Relaxed crystal structures

FeCo3Ni2 (Cmmm), relaxed in r2SCAN:
{"group": "Cmmm", "cell": {"a": 3.442, "b": 10.517, "c": 3.605}, "sites": [["Co", "2a", 0, 0, 0], ["Co", "4i", 0, 0.3311, 0], ["Ni", "4j", 0, 0.1703, 0.5], ["Fe", "2c", 0.5, 0, 0.5]]}
